Relaxed structures: Fm-3m Au(110) on P4132 Mo3Al2C(110)

6 cells of Au(110) on 1 of Mo3Al2C(110), with [1-1-1] along [001]; the film is strained by −3.9% and −3.9% in the plane and +6.5% along its normal. The learned potential PET-MAD placed the film on the substrate, for up to three pairs of terminations. DFT then relaxed up to 6 Å on each side of the interface, with the rest of the substrate held and the rest of the film rigid, and the same atoms of each slab alone.

The interface (24 Al, 48 Au, 12 C and 36 Mo atoms), relaxed in r2SCAN+rVV10:
120
Lattice="6.8465 0 0 0 9.6824 0 0 0 40.32" pbc="T T F"
Al 1.242 4.086 7.134
Al 3.891 8.02 7.136
C 5.99 1.207 7.156
Mo 5.524 3.245 7.737
Mo 6.459 8.863 7.741
Mo 5.994 6.051 7.991
C 4.216 4.787 8.194
C 0.919 7.316 8.194
Mo 4.398 0.744 8.376
Mo 0.73 1.681 8.378
Mo 2.568 6.05 8.641
Mo 3.127 3.223 9.17
Mo 2.013 8.874 9.164
C 2.564 1.211 9.363
Al 0.488 4.198 9.538
Al 4.652 7.91 9.538
Al 5.604 2.427 10.233
Al 6.377 9.681 10.234
Mo 4.811 5.228 10.325
Mo 0.325 6.886 10.323
Mo 3.74 0.426 11.081
Mo 1.392 2.001 11.08
Al 2.192 4.852 11.264
Al 2.947 7.252 11.265
Al 3.871 3.083 11.931
C 5.992 6.051 11.906
Al 1.267 9.024 11.931
Mo 6.515 4.001 12.285
Mo 5.467 8.102 12.285
Mo 5.991 1.21 12.655
C 4.279 0 13.125
C 0.856 2.421 13.125
Mo 4.279 5.582 13.125
Mo 0.856 6.521 13.125
Mo 2.567 1.21 13.594
Mo 2.043 4.001 13.965
Mo 3.091 8.102 13.965
Al 4.678 3.067 14.335
C 2.567 6.051 14.335
Al 0.457 9.036 14.335
Al 6.389 4.841 14.982
Al 5.592 7.262 14.982
Mo 4.803 0.37 15.175
Mo 0.332 2.05 15.175
Mo 1.404 6.897 15.946
Mo 3.728 5.212 15.968
Al 2.159 0.003 16.116
Al 2.976 2.425 16.119
C 5.993 1.208 16.703
Al 1.26 4.184 16.743
Al 3.873 7.922 16.751
Mo 5.486 3.283 17.166
Mo 6.484 8.816 17.183
Mo 6.001 6.049 17.434
Mo 4.396 0.743 18.019
Mo 0.743 1.684 18.014
C 4.31 4.897 18.03
C 0.845 7.234 17.986
Mo 2.54 6.046 18.543
Mo 3.069 3.308 18.689
Mo 2.063 8.822 18.698
C 2.578 1.218 18.985
Al 0.492 4.197 19.157
Al 4.599 7.919 19.188
Al 5.535 2.461 19.861
Mo 0.168 6.881 19.922
Al 6.426 9.649 19.875
Mo 4.926 5.296 19.979
Mo 3.681 0.496 20.616
Mo 1.472 1.912 20.594
Al 2.198 4.75 21.023
Al 2.85 7.292 21.028
Au 6.729 3.969 21.722
Au 3.854 3.047 21.791
Au 5.182 8.022 21.788
Au 1.315 9.058 21.76
Au 6.027 1.261 22.174
Au 0.494 6.439 22.67
Au 3.889 5.654 22.773
Au 3.8 0.233 23.401
Au 1.537 2.273 23.383
Au 6.67 9.142 24.142
Au 2.412 7.616 24.175
Au 5.936 4.545 24.291
Au 3.939 2.754 24.684
Au 1.929 4.818 24.789
Au 6.596 2.035 25.473
Au 2.133 0.445 25.587
Au 6.839 6.781 25.614
Au 4.532 8.325 25.695
Au 4.16 5.498 26.346
Au 2.19 2.904 26.938
Au 4.447 1.217 27.027
Au 6.695 4.411 27.047
Au 2.276 7.53 27.069
Au 6.774 9.251 27.072
Au 2.2 0.365 28.549
Au 6.764 1.979 28.549
Au 4.482 3.593 28.549
Au 2.2 5.207 28.549
Au 6.764 6.82 28.549
Au 4.482 8.434 28.549
Au 4.482 1.173 30.094
Au 2.2 2.786 30.094
Au 6.764 4.4 30.094
Au 4.482 6.014 30.094
Au 2.2 7.628 30.094
Au 6.764 9.241 30.094
Au 2.199 0.369 31.716
Au 6.763 1.983 31.716
Au 4.481 3.597 31.716
Au 2.199 5.21 31.716
Au 6.763 6.824 31.716
Au 4.481 8.438 31.716
Au 4.481 1.177 33.157
Au 2.199 2.79 33.157
Au 6.763 4.404 33.157
Au 4.481 6.018 33.157
Au 2.199 7.631 33.157
Au 6.763 9.245 33.157

The slab of P4132 Mo3Al2C(110) alone (24 Al, 12 C and 36 Mo atoms), relaxed in r2SCAN+rVV10:
72
Lattice="6.8465 0 0 0 9.6824 0 0 0 26.88" pbc="T T F"
Al 1.242 4.086 6.536
Al 3.891 8.02 6.537
C 5.99 1.207 6.558
Mo 5.524 3.245 7.138
Mo 6.459 8.863 7.142
Mo 5.994 6.051 7.392
C 4.216 4.787 7.595
C 0.919 7.316 7.595
Mo 4.398 0.744 7.777
Mo 0.73 1.681 7.78
Mo 2.568 6.05 8.042
Mo 3.127 3.223 8.571
Mo 2.013 8.874 8.566
C 2.564 1.211 8.764
Al 0.488 4.198 8.939
Al 4.652 7.91 8.939
Al 5.604 2.427 9.634
Al 6.377 9.681 9.636
Mo 4.811 5.228 9.726
Mo 0.325 6.886 9.725
Mo 3.74 0.426 10.482
Mo 1.392 2.001 10.481
Al 2.192 4.852 10.665
Al 2.947 7.252 10.666
Al 3.871 3.083 11.333
C 5.992 6.051 11.308
Al 1.267 9.024 11.333
Mo 6.515 4.001 11.686
Mo 5.467 8.102 11.686
Mo 5.991 1.21 12.057
C 4.279 0 12.526
C 0.856 2.421 12.526
Mo 4.279 5.582 12.526
Mo 0.856 6.521 12.526
Mo 2.567 1.21 12.996
Mo 2.043 4.001 13.366
Mo 3.091 8.102 13.366
Al 4.678 3.067 13.736
C 2.567 6.051 13.736
Al 0.457 9.036 13.736
Al 6.389 4.841 14.383
Al 5.592 7.262 14.383
Mo 4.803 0.37 14.576
Mo 0.332 2.05 14.576
Mo 3.736 5.213 15.347
Mo 1.399 6.891 15.347
Al 2.964 2.423 15.5
Al 2.172 9.679 15.499
C 5.991 1.21 16.142
Al 1.23 4.175 16.179
Al 3.905 7.928 16.18
Mo 5.498 3.266 16.588
Mo 6.482 8.836 16.587
Mo 5.989 6.053 16.839
Mo 4.35 0.737 17.441
Mo 0.786 1.682 17.442
C 4.303 4.871 17.375
C 0.833 7.23 17.374
Mo 2.569 6.051 17.858
Mo 3.054 3.297 18.02
Mo 2.08 8.805 18.013
C 2.566 1.208 18.483
Al 0.51 4.199 18.695
Al 4.622 7.903 18.699
Mo 4.95 5.162 19.269
Mo 0.181 6.932 19.266
Al 5.505 2.431 19.371
Al 6.481 9.667 19.372
Mo 3.59 0.391 20.024
Mo 1.546 2.041 20.024
Al 2.451 4.692 20.354
Al 2.67 7.429 20.354

The strained slab of Fm-3m Au(110) alone (48 Au atoms), relaxed in r2SCAN+rVV10:
48
Lattice="6.8465 0 0 0 9.6824 0 0 0 24" pbc="T T F"
Au 2.238 0.418 6.671
Au 6.802 2.032 6.671
Au 4.52 3.646 6.671
Au 2.238 5.259 6.671
Au 6.802 6.873 6.671
Au 4.52 8.487 6.671
Au 4.52 1.225 8.099
Au 2.238 2.839 8.099
Au 6.802 4.453 8.099
Au 4.52 6.067 8.099
Au 2.238 7.68 8.099
Au 6.802 9.294 8.099
Au 2.237 0.419 9.704
Au 6.801 2.033 9.704
Au 4.519 3.647 9.704
Au 2.237 5.261 9.704
Au 6.801 6.874 9.704
Au 4.519 8.488 9.704
Au 4.518 1.226 11.226
Au 2.236 2.84 11.226
Au 6.801 4.454 11.226
Au 4.518 6.068 11.226
Au 2.236 7.681 11.226
Au 6.801 9.295 11.226
Au 2.236 0.42 12.789
Au 6.8 2.034 12.789
Au 4.518 3.647 12.789
Au 2.236 5.261 12.789
Au 6.8 6.875 12.789
Au 4.518 8.489 12.789
Au 4.518 1.227 14.333
Au 2.236 2.841 14.333
Au 6.8 4.455 14.333
Au 4.518 6.068 14.333
Au 2.236 7.682 14.333
Au 6.8 9.296 14.333
Au 2.235 0.424 15.956
Au 6.799 2.038 15.956
Au 4.517 3.651 15.956
Au 2.235 5.265 15.956
Au 6.799 6.879 15.956
Au 4.517 8.492 15.956
Au 4.517 1.231 17.397
Au 2.235 2.845 17.397
Au 6.8 4.458 17.397
Au 4.517 6.072 17.397
Au 2.235 7.686 17.397
Au 6.8 9.3 17.397

The interface (24 Al, 48 Au, 12 C and 36 Mo atoms), relaxed in r2SCAN+rVV10:
120
Lattice="6.8465 0 0 0 9.6824 0 0 0 40.32" pbc="T T F"
Al 2.994 2.52 7.215
Al 2.128 9.587 7.208
Mo 3.496 5.152 7.318
Mo 1.631 6.952 7.316
Al 1.03 4.254 7.658
Al 4.095 7.85 7.666
C 5.988 1.204 8.252
Mo 5.462 3.198 8.488
Mo 6.521 8.898 8.49
Mo 5.983 6.046 8.646
Mo 4.113 0.723 8.908
Mo 1.008 1.7 8.918
C 4.271 4.857 9.138
C 0.863 7.227 9.135
Mo 2.574 6.052 9.669
Mo 3.139 3.249 9.993
Mo 1.997 8.846 9.988
C 2.566 1.209 10.285
Al 0.513 4.152 10.269
Al 4.627 7.955 10.269
Al 5.602 2.434 11.001
Al 6.38 9.674 11.001
Mo 4.812 5.243 11.157
Mo 0.321 6.868 11.151
Mo 3.771 0.411 11.852
Mo 1.364 2.012 11.852
Al 2.157 4.836 12.105
Al 2.98 7.268 12.106
Al 3.881 3.067 12.718
C 5.991 6.051 12.718
Al 1.254 9.036 12.718
Mo 6.515 4.001 13.089
Mo 5.467 8.102 13.089
Mo 5.991 1.21 13.459
C 4.279 0 13.928
C 0.856 2.421 13.928
Mo 4.279 5.582 13.928
Mo 0.856 6.521 13.928
Mo 2.567 1.21 14.398
Mo 2.043 4.001 14.768
Mo 3.091 8.102 14.768
Al 4.678 3.067 15.139
C 2.567 6.051 15.139
Al 0.457 9.036 15.139
Al 6.383 4.836 15.781
Al 5.591 7.277 15.786
Mo 4.795 0.4 15.995
Mo 0.329 2.066 15.962
Mo 3.734 5.237 16.735
Mo 1.397 6.87 16.738
Al 2.971 2.414 16.888
Al 2.161 9.674 16.878
C 6.018 1.189 17.526
Al 1.233 4.161 17.561
Al 3.901 7.935 17.576
Mo 5.46 3.252 17.938
Mo 6.515 8.806 18.001
Mo 5.967 6.04 18.239
C 4.283 4.842 18.77
C 0.85 7.201 18.761
Mo 4.423 0.696 18.87
Mo 0.737 1.666 18.851
Mo 2.572 6.045 19.245
Mo 3.069 3.197 19.432
Mo 2.062 8.879 19.405
C 2.59 1.184 19.723
Al 0.502 4.196 20.003
Al 4.593 7.934 20.055
Al 5.542 2.39 20.618
Mo 4.915 5.236 20.688
Mo 0.161 6.92 20.66
Al 6.488 9.603 20.82
Au 1.505 1.693 21.602
Au 2.201 4.77 21.743
Au 2.803 7.422 21.729
Au 3.934 2.761 22.455
Au 6.473 3.907 22.514
Au 5.277 8.037 22.642
Au 1.065 8.975 23.012
Au 6.142 1.342 23.525
Au 0.398 6.333 23.459
Au 3.57 0.215 23.626
Au 4.258 5.436 23.62
Au 1.762 3.23 24.12
Au 3.932 7.585 25.243
Au 4.139 2.501 25.343
Au 6.307 4.246 25.355
Au 6.298 8.92 25.366
Au 1.671 0.859 25.477
Au 1.923 5.723 25.521
Au 4.052 0.116 26.95
Au 6.314 1.748 26.921
Au 4.117 4.95 26.927
Au 6.318 6.598 26.872
Au 1.762 8.157 26.937
Au 1.794 3.31 26.977
Au 1.782 0.913 28.481
Au 4.064 2.527 28.481
Au 6.346 4.141 28.481
Au 1.782 5.754 28.481
Au 4.064 7.368 28.481
Au 6.346 8.982 28.481
Au 4.064 0.106 30.026
Au 6.346 1.719 30.026
Au 1.782 3.333 30.026
Au 4.064 4.947 30.026
Au 6.346 6.561 30.026
Au 1.782 8.174 30.026
Au 1.781 0.909 31.648
Au 4.063 2.523 31.648
Au 6.346 4.137 31.648
Au 1.781 5.75 31.648
Au 4.063 7.364 31.648
Au 6.346 8.978 31.648
Au 4.064 0.102 33.089
Au 6.346 1.716 33.089
Au 1.781 3.329 33.089
Au 4.064 4.943 33.089
Au 6.346 6.557 33.089
Au 1.781 8.171 33.089

The slab of P4132 Mo3Al2C(110) alone (24 Al, 12 C and 36 Mo atoms), relaxed in r2SCAN+rVV10:
72
Lattice="6.8465 0 0 0 9.6824 0 0 0 26.88" pbc="T T F"
Al 2.994 2.52 6.73
Al 2.128 9.587 6.723
Mo 3.496 5.152 6.832
Mo 1.631 6.952 6.83
Al 1.03 4.254 7.172
Al 4.095 7.85 7.18
C 5.988 1.204 7.767
Mo 5.462 3.198 8.002
Mo 6.521 8.898 8.005
Mo 5.983 6.046 8.16
Mo 4.113 0.723 8.422
Mo 1.008 1.7 8.433
C 0.863 7.227 8.649
C 4.271 4.857 8.652
Mo 2.574 6.052 9.184
Mo 3.139 3.249 9.508
Mo 1.997 8.846 9.503
C 2.566 1.209 9.8
Al 0.513 4.152 9.783
Al 4.627 7.955 9.783
Al 5.602 2.434 10.515
Al 6.38 9.674 10.515
Mo 4.812 5.243 10.672
Mo 0.321 6.868 10.666
Mo 3.771 0.411 11.366
Mo 1.364 2.012 11.367
Al 2.157 4.836 11.619
Al 2.98 7.268 11.62
Al 3.881 3.067 12.233
C 5.991 6.051 12.233
Al 1.254 9.036 12.233
Mo 6.515 4.001 12.603
Mo 5.467 8.102 12.603
Mo 5.991 1.21 12.973
C 4.279 0 13.443
C 0.856 2.421 13.443
Mo 4.279 5.582 13.443
Mo 0.856 6.521 13.443
Mo 2.567 1.21 13.912
Mo 2.043 4.001 14.283
Mo 3.091 8.102 14.283
Al 4.678 3.067 14.653
C 2.567 6.051 14.653
Al 0.457 9.036 14.653
Al 6.4 4.825 15.294
Al 5.58 7.279 15.293
Mo 4.788 0.418 15.506
Mo 0.347 2.003 15.506
Mo 3.689 5.234 16.279
Mo 1.446 6.869 16.279
Al 2.942 2.437 16.38
Al 2.193 9.666 16.381
C 5.991 1.21 17.076
Al 1.186 4.153 17.164
Al 3.948 7.95 17.164
Mo 5.45 3.244 17.421
Mo 6.531 8.858 17.423
Mo 5.989 6.052 17.696
C 4.301 4.882 18.27
C 0.835 7.217 18.27
Mo 4.393 0.705 18.436
Mo 0.744 1.715 18.435
Mo 3.078 3.211 18.841
Mo 2.569 6.052 18.801
Mo 2.057 8.891 18.842
C 2.568 1.21 19.224
Al 0.716 4.247 19.809
Al 4.422 7.856 19.807
Mo 5.054 5.168 20.086
Mo 0.084 6.936 20.087
Al 5.545 2.527 20.157
Al 6.439 9.577 20.158

The interface (24 Al, 48 Au, 12 C and 36 Mo atoms), relaxed in r2SCAN+rVV10:
120
Lattice="6.8465 0 0 0 9.6824 0 0 0 40.32" pbc="T T F"
Al 6.145 4.744 7.101
Al 5.853 7.409 7.098
Mo 4.864 0.358 7.462
Mo 0.249 2.083 7.454
Al 3.029 2.424 8.045
Al 2.086 9.668 8.044
Mo 3.639 5.157 8.216
Mo 1.493 6.935 8.214
Al 1.228 4.218 8.746
Al 3.908 7.885 8.74
C 6.001 1.196 8.895
Mo 5.482 3.271 9.309
Mo 6.506 8.816 9.338
Mo 5.982 6.049 9.651
Mo 4.253 0.754 10.049
Mo 0.875 1.663 10.064
C 4.273 4.843 10.113
C 0.869 7.24 10.112
Mo 2.575 6.049 10.6
Mo 3.098 3.241 10.921
Mo 2.041 8.855 10.916
C 2.567 1.209 11.276
Al 0.487 4.178 11.258
Al 4.65 7.926 11.256
Al 5.602 2.423 11.938
Al 6.379 9.681 11.941
Mo 4.798 5.234 12.134
Mo 0.334 6.875 12.13
Mo 3.755 0.37 12.857
Mo 1.38 2.05 12.857
Al 2.169 4.841 13.051
Al 2.966 7.262 13.051
Al 3.881 3.067 13.697
C 5.991 6.051 13.697
Al 1.254 9.036 13.697
Mo 6.515 4.001 14.068
Mo 5.467 8.102 14.068
Mo 5.991 1.21 14.438
C 4.279 0 14.907
C 0.856 2.421 14.907
Mo 4.279 5.582 14.907
Mo 0.856 6.521 14.907
Mo 2.567 1.21 15.377
Mo 2.037 4.008 15.728
Mo 3.082 8.1 15.689
Al 4.673 3.072 16.117
C 2.573 6.061 16.118
Al 0.46 9.016 16.104
Al 6.38 4.844 16.8
Al 5.571 7.271 16.801
Mo 4.788 0.394 16.969
Mo 0.326 2.025 16.964
Mo 3.715 5.211 17.694
Mo 1.408 6.841 17.695
Al 2.232 9.635 17.84
Al 2.904 2.448 17.852
C 5.982 1.21 18.579
Al 1.148 4.183 18.665
Al 4.029 7.956 18.76
Mo 6.625 8.91 18.766
Mo 5.389 3.22 18.883
Mo 5.911 6.074 19.282
Mo 4.189 0.78 19.73
Mo 0.932 1.666 19.698
C 0.8 7.253 19.736
C 4.317 4.775 19.759
Mo 2.679 6.048 20.073
Mo 2.034 8.79 20.411
Mo 3.038 3.268 20.472
C 2.54 1.18 20.905
Al 0.53 4.207 21.242
Al 4.462 7.471 21.525
Au 6.266 9.451 21.473
Au 5.47 2.554 21.668
Au 0.253 6.68 21.823
Au 3.668 0.078 22.531
Au 3.409 5.11 22.548
Au 1.283 1.976 22.555
Au 1.133 8.798 23.573
Au 3.638 2.693 23.89
Au 1.115 4.361 23.89
Au 5.894 1.007 24.031
Au 5.72 5.872 23.971
Au 3.501 7.462 24.015
Au 3.498 0.222 25.421
Au 1.286 1.849 25.435
Au 5.82 3.456 25.514
Au 3.495 5.042 25.528
Au 1.214 6.675 25.487
Au 5.835 8.315 25.499
Au 5.816 1.034 27.027
Au 3.518 2.621 27.014
Au 1.236 4.256 27.031
Au 5.795 5.883 27.033
Au 3.515 7.509 27.026
Au 1.254 9.119 26.986
Au 3.52 0.228 28.573
Au 1.238 1.842 28.573
Au 5.802 3.456 28.573
Au 3.52 5.069 28.573
Au 1.238 6.683 28.573
Au 5.802 8.297 28.573
Au 5.802 1.036 30.117
Au 3.52 2.649 30.117
Au 1.238 4.263 30.117
Au 5.802 5.877 30.117
Au 3.52 7.49 30.117
Au 1.238 9.104 30.117
Au 3.519 0.232 31.74
Au 1.237 1.846 31.74
Au 5.802 3.46 31.74
Au 3.519 5.073 31.74
Au 1.237 6.687 31.74
Au 5.802 8.301 31.74
Au 5.802 1.039 33.181
Au 3.52 2.653 33.181
Au 1.237 4.267 33.181
Au 5.802 5.881 33.181
Au 3.52 7.494 33.181
Au 1.237 9.108 33.181

The slab of P4132 Mo3Al2C(110) alone (24 Al, 12 C and 36 Mo atoms), relaxed in r2SCAN+rVV10:
72
Lattice="6.8465 0 0 0 9.6824 0 0 0 26.88" pbc="T T F"
Al 6.145 4.744 6.542
Al 5.853 7.409 6.54
Mo 4.864 0.358 6.904
Mo 0.249 2.083 6.896
Al 3.029 2.424 7.486
Al 2.086 9.668 7.486
Mo 3.639 5.157 7.658
Mo 1.493 6.935 7.656
Al 1.228 4.218 8.188
Al 3.908 7.885 8.182
C 6.001 1.196 8.337
Mo 5.482 3.271 8.751
Mo 6.506 8.816 8.78
Mo 5.982 6.049 9.093
Mo 4.253 0.754 9.49
Mo 0.875 1.663 9.506
C 4.273 4.843 9.555
C 0.869 7.24 9.553
Mo 2.575 6.049 10.041
Mo 3.098 3.241 10.362
Mo 2.041 8.855 10.357
C 2.567 1.209 10.718
Al 0.487 4.178 10.699
Al 4.65 7.926 10.698
Al 5.602 2.423 11.379
Al 6.379 9.681 11.383
Mo 4.798 5.234 11.576
Mo 0.334 6.875 11.572
Mo 3.755 0.37 12.299
Mo 1.38 2.05 12.299
Al 2.169 4.841 12.492
Al 2.966 7.262 12.492
Al 3.881 3.067 13.139
C 5.991 6.051 13.139
Al 1.254 9.036 13.139
Mo 6.515 4.001 13.509
Mo 5.467 8.102 13.509
Mo 5.991 1.21 13.88
C 4.279 0 14.349
C 0.856 2.421 14.349
Mo 4.279 5.582 14.349
Mo 0.856 6.521 14.349
Mo 2.567 1.21 14.819
Mo 2.039 4.009 15.161
Mo 3.096 8.092 15.161
Al 4.684 3.083 15.546
Al 0.451 9.021 15.546
C 2.567 6.051 15.586
Al 6.354 4.851 16.231
Al 5.627 7.253 16.232
Mo 4.788 0.439 16.407
Mo 0.346 1.984 16.408
Mo 3.711 5.211 17.184
Mo 1.424 6.894 17.184
Al 2.952 2.435 17.262
Al 2.183 9.669 17.262
Al 1.217 4.184 17.936
Al 3.918 7.921 17.936
C 5.99 1.211 18.064
Mo 5.418 3.225 18.32
Mo 6.563 8.879 18.319
Mo 5.989 6.053 18.842
Mo 4.203 0.715 19.12
Mo 0.931 1.707 19.12
C 4.316 4.789 19.277
C 0.819 7.314 19.277
Mo 2.569 6.052 19.51
Mo 3.012 3.211 19.754
Mo 2.122 8.893 19.754
C 2.567 1.21 20.299
Al 0.523 4.144 20.332
Al 4.611 7.962 20.332
